Tetragonal Sc2O2Se from first principles

This crystal was built from Sc2S2Se (I-4m2; itself a randomly generated crystal) by replacing S by O.

How was it computed?
The geometry is from LDA (our DFT code, 420 eV cutoff) under symmetry constraints. Single-point runs followed with the hybrid HSEsol (our DFT code) and r2SCAN (VASP). Values from the machine-learned potential SevenNet-0 follow a separate relaxation.

Computing times, on virtual CPUs of a shared Intel Xeon (Granite Rapids) server
Method | k-points | One run
LDA (our DFT code) | 8×8×8 | 28 s on 1 CPU
r2SCAN (VASP) | 8×8×8 | not given
HSEsol (our DFT code) | 5×5×5 | 3.1 min on 1 CPU
SevenNet-0 | n/a | under 1 s on 1 CPU
One run is the wall time to compute the 5-atom cell from scratch, at fixed geometry with those k-points, plus any analysis of its bands, orbitals and charges, which differs between methods.

The cell's proportions changed by 41% as it relaxed. In LDA, the valence edge lies off the points of symmetry and was only roughly located, which at times puts the hole mass 10% or more off.

Where are the atoms?
The crystal is tetragonal (I-4m2). Its primitive cell in extended XYZ format, in Å:
5
Lattice="0 -3.7103 0 -3.7103 0 0 1.8552 -1.8552 -5.5952" pbc="T T T"
O 0 -1.855 -4.786
O 0 -1.855 -0.809
Sc -1.855 -1.855 0
Sc 0 -1.855 -2.798
Se -1.855 -3.71 -2.798

What does the calculation predict?
Property | Method and value
Band gap (eV) | LDA gives 0.70, HSEsol gives 1.81, r2SCAN gives 1.16
Formation energy (eV/atom) | LDA gives −3.029, SevenNet-0 gives −2.800
Volume per atom (Å³) | LDA gives 15.41, SevenNet-0 gives 16.64
Bulk modulus (GPa) | LDA gives 132, SevenNet-0 gives 113
Harmonic-mean electron mass (m_e) | LDA gives 0.209, r2SCAN gives 0.266
Harmonic-mean hole mass (m_e) | LDA gives 1.32, r2SCAN gives 1.35
Shear modulus (GPa) | LDA gives 29, SevenNet-0 gives 24
Highest TO phonon at Γ (cm⁻¹) | LDA gives 603, SevenNet-0 gives 545

In LDA the gap is indirect; the valence edge is mainly O p and Se p; the conduction edge is mainly Sc d.

What is known of its stability?
At 0 K, LDA finds no imaginary vibration at the zone centre.